Relaxed structures from a DFT study of an O vacancy in a stack of amorphous HfO2 between Ru(0001) electrodes

They can include metastable forms and reference structures, such as a clean host or a free molecule. Learned potentials proposed many of the starting structures, and made any amorphous part.

A periodic cell (Hf43O85Ru75), relaxed in r2SCAN:
203
Lattice="9.7515 0 0 0.3751 9.7442 0 0.8912 0.2495 27.3937" pbc="T T T"
Ru 9.503 0.3 0.044
Ru 2.35 0.943 0.045
Ru 7.606 2.265 0.032
Ru 5.788 4.15 0
Ru 9.111 7.379 0.025
Ru 1.967 8.104 0.006
Ru 0.434 2.808 0.113
Ru 8.34 4.785 0.05
Ru 3.87 0.465 2.049
Ru 6.481 1.121 2.033
Ru 4.609 3.077 2.024
Ru 2.739 5.052 1.985
Ru 5.355 5.708 1.993
Ru 7.975 6.324 2.039
Ru 0.865 6.966 2.03
Ru 3.501 7.626 2.006
Ru 6.122 8.28 1.994
Ru 9.111 1.76 2.127
Ru 1.987 2.418 2.143
Ru 7.245 3.71 2.117
Ru 9.873 4.387 2.11
Ru 8.726 8.916 2.062
Ru 1.622 9.57 2.065
Ru 9.486 0.241 4.231
Ru 2.379 0.897 4.215
Ru 5 1.547 4.182
Ru 7.613 2.181 4.206
Ru 0.487 2.853 4.213
Ru 3.114 3.552 4.172
Ru 5.733 4.201 4.154
Ru 8.373 4.827 4.197
Ru 1.268 5.479 4.196
Ru 3.871 6.121 4.178
Ru 6.486 6.775 4.186
Ru 9.129 7.412 4.203
Ru 2.005 8.053 4.213
Ru 4.629 8.703 4.203
Ru 7.232 9.349 4.202
Ru 4.626 3.083 6.242
Ru 2.008 2.425 6.317
Ru 7.219 3.707 6.285
Ru 9.866 4.367 6.314
Ru 2.753 5.039 6.321
Ru 8.004 6.304 6.336
Ru 3.865 0.449 6.366
Ru 6.489 1.124 6.36
Ru 9.112 1.759 6.364
Ru 5.375 5.681 6.354
Ru 0.867 6.987 6.385
Ru 3.498 7.627 6.356
Ru 6.094 8.285 6.399
Ru 8.731 8.913 6.387
Ru 1.61 9.571 6.358
Ru 3.189 3.526 8.295
Ru 8.351 4.743 8.336
Ru 4.98 1.631 8.361
Ru 7.572 2.24 8.398
Ru 0.578 2.827 8.36
Ru 5.735 4.149 8.357
Ru 1.238 5.42 8.415
Ru 6.552 6.763 8.432
Ru 9.098 7.356 8.423
Ru 2.014 8.09 8.432
Ru 9.49 0.181 8.484
Ru 2.373 0.949 8.456
Ru 3.871 6.07 8.493
Ru 4.577 8.733 8.538
Ru 7.195 9.447 8.454
O 1.61 2.021 10.188
O 8.642 3.395 10.31
O 7.685 7.062 10.339
O 6.81 0.396 10.605
O 1.214 5.181 10.573
O 3.699 5.791 10.751
Hf 2.02 7.007 10.852
Hf 4.88 0.351 11.022
Hf 8.819 5.382 10.953
Hf 5.634 6.349 11.04
Hf 2.759 3.662 11.075
O 9.821 9.76 11.052
Hf 9.638 1.977 11.295
O 4.172 2.217 11.572
Hf 8.225 8.664 11.606
O 6.915 4.963 11.675
O 9.872 7.184 11.684
O 5.921 8.223 11.781
O 1.15 3.226 12.263
O 3.435 4.249 12.923
O 9.121 4.921 12.998
O 2.353 7.317 12.987
O 4.254 0.211 13.116
O 5.252 6.199 13.141
O 7.985 7.185 13.279
O 9.082 1.825 13.352
O 7.537 9.589 13.389
Hf 4.299 2.493 13.682
O 6.168 3.123 13.731
Hf 7.162 4.818 13.757
Hf 9.991 6.717 13.759
O 2.166 1.594 13.875
Hf 6.124 8.034 13.903
Hf 2.753 9.338 13.959
Hf 0.734 3.037 14.286
Hf 3.547 5.906 14.289
O 10.399 8.78 14.405
O 1.467 5.131 14.501
Hf 8.319 0.643 14.848
O 4.238 8.028 14.764
O 6.645 6.197 15.183
O 8.591 3.955 15.27
O 4.207 4.305 15.27
O 4.314 1.612 15.625
O 9.492 6.64 15.816
O 6.435 8.744 15.857
O 2.604 9.547 15.928
O 9.819 1.623 15.965
O 2.52 6.808 16.117
O 7.236 1.592 16.226
O 1.881 3.199 16.189
O 8.82 8.981 16.495
Hf 4.642 9.492 16.505
Hf 1.282 5.167 16.634
Hf 1.044 8.347 16.593
Hf 7.515 7.099 16.746
Hf 3.985 3.203 16.92
Hf 7.923 3.403 17.065
O 5.882 3.603 17.68
O 5.31 6.568 17.664
Hf 0.959 1.972 17.786
O 3.039 4.829 17.788
O 7.801 5.385 17.833
O 9.909 3.98 17.93
Hf 7.431 0.309 17.977
O 5.461 0.689 17.984
O 1.001 6.717 18.07
O 2.988 1.849 18.22
O 3.814 8.795 18.151
O 1.027 9.662 18.191
Hf 3.312 6.833 18.376
O 8.502 1.994 18.479
O 7.455 8.135 18.51
Hf 5.982 5.227 18.98
Hf 4.304 0.825 19.668
Hf 9.59 5.522 19.743
O 4.281 6.065 20.027
O 2.409 7.595 20.051
O 8.596 9.78 20.066
O 7.324 6.158 20.21
Hf 1.007 9.043 20.233
O 1.555 4.845 20.304
O 10.386 1.599 20.44
O 8.449 3.959 20.358
O 9.49 7.461 20.44
O 5.518 8.787 20.397
O 6.128 1.473 20.619
O 5.611 4.091 20.64
Hf 7.436 8.121 20.702
Hf 8.334 2.013 20.826
O 3.182 9.756 20.789
O 3.596 2.483 20.878
Hf 3.224 4.565 21.315
Hf 4.005 7.8 21.386
Hf 7.015 5.041 21.965
Hf 2.005 1.464 22.089
Hf 5.327 2.438 22.238
O 5.896 6.881 22.157
O 1.216 9.305 22.233
O 8.888 5.677 22.431
O 2.962 6.251 22.424
O 7.314 3.048 22.45
O 2.028 3.462 22.71
O 7.696 8.607 22.731
O 8.844 1.275 22.759
O 4.787 4.268 22.918
O 3.974 1.169 23.001
O 4.068 8.358 23.36
Hf 9.413 9.104 23.597
O 10.396 7.398 24.037
O 6.966 5.358 24.073
Hf 6.197 7.484 24.117
O 1.717 1.295 24.164
Hf 2.662 6.908 24.309
Hf 7.996 2.238 24.381
O 5.993 2.371 24.418
O 9.371 3.689 24.442
Hf 9.145 5.795 24.387
Hf 1.651 3.263 24.75
Hf 3.543 0.25 24.761
Hf 5.355 4.31 24.952
O 4.619 6.313 25.031
O 1.602 5.343 25.061
O 7.976 7.396 25.134
O 8.466 0.432 25.201
O 5.692 9.102 25.239
O 3.576 3.506 25.293
O 2.617 8.599 25.397
Ru 2.043 5.66 27.324
Ru 4.74 6.343 27.277
Ru 7.465 7.014 27.27
Ru 5.534 8.995 27.326
Ru 8.188 9.669 27.325
Ru 5.893 1.853 27.354
Ru 3.915 3.714 27.379
